Relaxed structures: I41/amd HfSiO4(110) on P63/mmc BaAgP(10-10)

3 cells of HfSiO4(110) on 2 of BaAgP(10-10), with [1-10] along [1-210]; the film is strained by −0.9% and −3.3% in the plane and +2.7% along its normal. The learned potential PET-MAD placed the film on the substrate, for up to three pairs of terminations. DFT then relaxed up to 6 Å on each side of the interface, with the rest of the substrate held and the rest of the film rigid, and the same atoms of each slab alone.

The interface (24 Ag, 24 Ba, 24 Hf, 96 O, 24 P and 24 Si atoms), relaxed in r2SCAN+rVV10:
216
Lattice="-8.9675 0 0 -4.4837 -8.8647 0 0 0 57.6" pbc="T T F"
Ag -6.724 -2.218 7.046
Ag -2.241 -2.218 7.046
P -8.966 -2.219 8.011
P -4.482 -2.219 8.011
Ba -11.205 -8.832 9.326
Ba -6.721 -8.832 9.326
Ba -11.21 -4.463 9.328
Ba -6.726 -4.463 9.328
P -8.967 -6.645 10.551
P -4.483 -6.645 10.551
Ag -8.969 -2.217 10.585
Ag -4.485 -2.217 10.585
Ag -11.205 -6.649 11.902
Ag -6.721 -6.649 11.902
P -6.727 -2.212 11.854
P -2.243 -2.212 11.854
Ba -8.967 -4.432 13.181
Ba -4.484 -4.432 13.181
Ba -4.484 0 13.181
Ba 0 0 13.181
P -11.209 -6.649 14.475
P -6.726 -6.649 14.475
Ag -6.726 -2.216 14.475
Ag -2.242 -2.216 14.475
Ag -8.967 -6.649 15.769
Ag -4.484 -6.649 15.769
P -8.967 -2.216 15.769
P -4.484 -2.216 15.769
Ba -6.726 -4.432 17.064
Ba -2.242 -4.432 17.064
Ba -6.726 0 17.064
Ba -2.242 0 17.064
P -8.967 -6.649 18.358
P -4.484 -6.649 18.358
Ag -8.967 -2.216 18.358
Ag -4.484 -2.216 18.358
Ag -11.209 -6.649 19.652
Ag -6.726 -6.649 19.652
P -6.726 -2.216 19.652
P -2.242 -2.216 19.652
Ba -8.967 -4.432 20.947
Ba -4.484 -4.432 20.947
Ba -4.484 0 20.947
Ba 0 0 20.947
P -11.209 -6.649 22.241
P -6.726 -6.649 22.241
Ag -6.726 -2.216 22.241
Ag -2.242 -2.216 22.241
Ag -8.967 -6.649 23.535
Ag -4.484 -6.649 23.535
P -8.967 -2.216 23.535
P -4.484 -2.216 23.535
Ba -6.726 -4.432 24.83
Ba -2.242 -4.432 24.83
Ba -6.726 0 24.83
Ba -2.242 0 24.83
P -8.958 -6.608 25.999
P -4.546 -6.651 26.059
Ag -8.959 -2.341 26.136
Ag -4.471 -2.093 26.142
P -6.704 -2.22 27.446
P -2.218 -2.201 27.487
Ag -7.247 -6.434 27.701
Ag -10.405 -6.925 27.85
Ba -4.339 -4.527 28.249
Ba -4.506 -8.788 28.263
Ba -8.828 -3.603 29.504
Ba -4.554 -0.901 29.547
P -6.688 -5.787 30.027
P -11.136 -7.526 30.09
Ag -4.434 -6.642 30.452
Ag -8.895 -6.668 30.556
O -10.673 -3.877 31.874
O -7.523 -3.398 31.921
O -5.871 -1.087 31.927
O -2.73 -0.608 31.875
O -5.669 -7.123 32.353
O -3.254 -6.227 32.386
Si -6.699 -2.244 32.709
Si -6.671 -8.242 32.841
Hf -11.198 -8.078 32.835
Hf -6.674 -5.272 32.821
Si -11.207 -5.106 32.847
Hf -2.212 -2.243 33.087
O -7.694 -7.184 33.587
O -10.178 -6.162 33.587
O -5.785 -3.323 33.586
O -7.607 -1.163 33.59
O -2.968 -4.081 33.907
O -1.452 -0.399 33.898
O -9.853 -8.523 34.371
O -12.548 -7.781 34.431
O -5.329 -5.57 34.422
O -8.019 -4.823 34.368
O -9.683 -2.672 34.356
O -3.708 -1.81 34.357
Hf -8.937 -6.672 35.211
Si -4.456 -6.674 35.234
Si -8.865 -3.753 35.235
Hf -4.503 -3.719 35.249
Si -4.525 -0.729 35.238
Hf -8.89 -0.764 35.251
O -8.123 -8.561 36.099
O -5.293 -7.734 36.125
O -3.621 -5.612 36.126
O -9.754 -4.785 36.096
O -8.054 -2.665 36.101
O -5.341 -1.817 36.099
O -10.352 -7.081 36.741
O -7.526 -6.264 36.743
O -5.86 -4.118 36.774
O -3.062 -3.3 36.755
O -1.366 -1.181 36.753
O -7.535 -0.364 36.777
Si -11.18 -8.15 37.63
Hf -6.697 -8.152 37.625
Hf -11.18 -5.197 37.625
Si -6.696 -5.195 37.63
Hf -6.697 -2.242 37.625
Si -2.212 -2.24 37.63
O -12.033 -7.098 38.504
O -5.841 -6.248 38.501
O -7.55 -4.143 38.504
O -10.324 -3.293 38.501
O -3.066 -1.188 38.504
O -5.841 -0.338 38.501
O -5.309 -8.576 39.132
O -8.084 -7.726 39.135
O -9.792 -5.621 39.132
O -3.6 -4.771 39.135
O -5.309 -2.666 39.132
O -8.084 -1.816 39.135
Si -8.939 -6.673 40.007
Hf -4.454 -6.672 40.01
Hf -8.937 -3.717 40.01
Si -4.456 -3.718 40.007
Si -8.939 -0.763 40.007
Hf -4.454 -0.762 40.01
O -12.589 -8.572 40.892
O -9.774 -7.731 40.889
O -8.105 -5.617 40.892
O -5.29 -4.776 40.889
O -3.622 -2.662 40.892
O -9.774 -1.821 40.889
O -5.862 -7.094 41.505
O -12.016 -6.252 41.508
O -10.345 -4.139 41.505
O -7.532 -3.297 41.508
O -5.862 -1.184 41.505
O -3.048 -0.342 41.508
Hf -11.18 -8.152 42.386
Si -6.696 -8.15 42.39
Si -11.18 -5.195 42.39
Hf -6.697 -5.197 42.386
Si -6.696 -2.24 42.39
Hf -2.213 -2.242 42.386
O -7.55 -7.098 43.264
O -10.324 -6.248 43.261
O -3.066 -4.143 43.264
O -5.841 -3.293 43.261
O -7.55 -1.188 43.264
O -1.357 -0.338 43.261
O -9.792 -8.576 43.892
O -12.568 -7.726 43.895
O -5.309 -5.621 43.892
O -8.084 -4.771 43.895
O -9.792 -2.666 43.892
O -3.6 -1.816 43.895
Hf -8.937 -6.672 44.77
Si -4.456 -6.673 44.767
Si -8.939 -3.718 44.767
Hf -4.454 -3.717 44.77
Hf -8.937 -0.762 44.77
Si -4.456 -0.763 44.767
O -8.11 -8.56 45.648
O -5.287 -7.741 45.646
O -3.626 -5.605 45.648
O -9.771 -4.786 45.646
O -8.11 -2.65 45.648
O -5.287 -1.831 45.646
O -10.348 -7.082 46.271
O -7.53 -6.264 46.274
O -5.864 -4.127 46.271
O -3.047 -3.309 46.274
O -1.38 -1.172 46.271
O -7.53 -0.354 46.274
Si -11.18 -8.15 47.136
Si -6.696 -5.195 47.136
Si -2.212 -2.24 47.136
Hf -6.697 -8.151 47.17
Hf -11.181 -5.197 47.17
Hf -6.697 -2.242 47.17
O -12.049 -7.087 47.993
O -5.827 -6.258 47.993
O -7.566 -4.132 47.993
O -10.311 -3.304 47.993
O -3.082 -1.177 47.993
O -5.827 -0.349 47.993
O -5.392 -8.649 48.725
O -8.002 -7.652 48.726
O -9.875 -5.695 48.725
O -3.519 -4.697 48.726
O -5.392 -2.74 48.725
O -8.002 -1.742 48.726
Hf -4.455 -6.673 49.442
Hf -8.938 -3.719 49.442
Hf -4.455 -0.764 49.442
Si -8.939 -6.673 49.703
Si -4.455 -3.718 49.703
Si -8.939 -0.763 49.703
O -12.818 -8.33 50.5
O -9.544 -7.97 50.499
O -8.335 -5.375 50.5
O -5.061 -5.015 50.499
O -3.851 -2.42 50.5
O -9.544 -2.06 50.499

The strained slab of I41/amd HfSiO4(110) alone (24 Hf, 96 O and 24 Si atoms), relaxed in r2SCAN+rVV10:
144
Lattice="-8.9675 0 0 -4.4837 -8.8647 0 0 0 32" pbc="T T F"
O -6.077 -6.839 6.713
O -11.809 -6.471 6.714
O -10.561 -3.885 6.713
O -7.325 -3.516 6.714
O -6.077 -0.929 6.713
O -2.841 -0.561 6.714
Si -6.7 -8.133 7.501
Si -11.184 -5.178 7.501
Si -6.7 -2.223 7.501
Hf -11.184 -8.133 7.752
Hf -6.7 -5.178 7.752
Hf -2.217 -2.223 7.752
O -7.635 -7.149 8.473
O -10.247 -6.162 8.471
O -3.152 -4.195 8.473
O -5.763 -3.206 8.472
O -7.636 -1.24 8.473
O -1.279 -0.252 8.471
O -9.81 -8.543 9.207
O -12.557 -7.723 9.207
O -5.327 -5.588 9.206
O -8.073 -4.768 9.207
O -9.81 -2.633 9.207
O -3.59 -1.813 9.207
Hf -8.942 -6.655 10.034
Hf -4.458 -3.7 10.034
Hf -8.942 -0.746 10.034
Si -4.459 -6.656 10.062
Si -8.943 -3.701 10.062
Si -4.459 -0.746 10.062
O -8.106 -8.545 10.927
O -5.296 -7.722 10.925
O -3.623 -5.59 10.927
O -9.78 -4.767 10.925
O -8.106 -2.635 10.927
O -5.297 -1.812 10.925
O -10.353 -7.064 11.55
O -5.869 -4.109 11.55
O -1.386 -1.154 11.55
O -7.533 -6.246 11.551
O -3.049 -3.292 11.551
O -7.533 -0.337 11.551
Si -11.184 -8.133 12.432
Hf -6.7 -8.134 12.428
Hf -11.184 -5.179 12.428
Si -6.7 -5.178 12.432
Hf -6.7 -2.224 12.428
Si -2.216 -2.223 12.432
O -12.037 -7.081 13.306
O -5.844 -6.231 13.303
O -7.553 -4.126 13.306
O -10.328 -3.276 13.303
O -3.07 -1.171 13.306
O -5.844 -0.321 13.303
O -5.312 -8.559 13.935
O -8.088 -7.708 13.938
O -9.796 -5.604 13.935
O -3.604 -4.753 13.938
O -5.312 -2.649 13.935
O -8.088 -1.799 13.938
Si -8.943 -6.655 14.809
Hf -4.457 -6.654 14.812
Hf -8.941 -3.7 14.812
Si -4.459 -3.7 14.809
Si -8.943 -0.746 14.809
Hf -4.457 -0.745 14.812
O -12.593 -8.554 15.694
O -9.778 -7.713 15.691
O -8.109 -5.599 15.694
O -5.294 -4.758 15.691
O -3.625 -2.644 15.694
O -9.778 -1.803 15.691
O -5.865 -7.077 16.308
O -12.02 -6.235 16.31
O -10.349 -4.122 16.308
O -7.536 -3.28 16.31
O -5.865 -1.167 16.308
O -3.052 -0.325 16.31
Hf -11.184 -8.134 17.188
Si -6.7 -8.133 17.192
Si -11.184 -5.178 17.192
Hf -6.7 -5.179 17.188
Si -6.7 -2.223 17.192
Hf -2.216 -2.224 17.188
O -7.553 -7.081 18.066
O -10.328 -6.231 18.063
O -3.07 -4.126 18.066
O -5.844 -3.276 18.063
O -7.553 -1.171 18.066
O -1.361 -0.321 18.063
O -9.796 -8.559 18.695
O -12.571 -7.708 18.698
O -5.312 -5.604 18.695
O -8.088 -4.753 18.698
O -9.796 -2.649 18.695
O -3.604 -1.799 18.698
Hf -8.941 -6.654 19.572
Si -4.459 -6.655 19.569
Si -8.943 -3.7 19.569
Hf -4.457 -3.7 19.572
Hf -8.941 -0.745 19.572
Si -4.459 -0.746 19.569
O -5.291 -7.723 20.449
O -9.775 -4.768 20.449
O -5.291 -1.813 20.449
O -8.113 -8.543 20.451
O -3.63 -5.588 20.451
O -8.113 -2.633 20.451
O -10.351 -7.065 21.074
O -7.534 -6.246 21.076
O -5.868 -4.11 21.074
O -3.05 -3.291 21.076
O -1.384 -1.155 21.074
O -7.534 -0.337 21.076
Si -11.184 -8.133 21.938
Si -6.7 -5.178 21.938
Si -2.216 -2.223 21.938
Hf -6.7 -8.134 21.973
Hf -11.184 -5.179 21.973
Hf -6.7 -2.224 21.973
O -12.053 -7.069 22.796
O -5.831 -6.241 22.796
O -7.569 -4.114 22.796
O -10.314 -3.286 22.796
O -3.086 -1.16 22.796
O -5.831 -0.331 22.796
O -5.395 -8.632 23.527
O -8.006 -7.634 23.528
O -9.879 -5.677 23.527
O -3.522 -4.679 23.528
O -5.395 -2.722 23.527
O -8.006 -1.724 23.528
Hf -4.458 -6.656 24.245
Hf -8.942 -3.701 24.245
Hf -4.458 -0.746 24.245
Si -8.943 -6.655 24.505
Si -4.459 -3.7 24.505
Si -8.943 -0.746 24.505
O -12.822 -8.313 25.302
O -9.548 -7.952 25.302
O -8.338 -5.358 25.302
O -5.064 -4.997 25.302
O -3.855 -2.403 25.302
O -9.548 -2.043 25.302
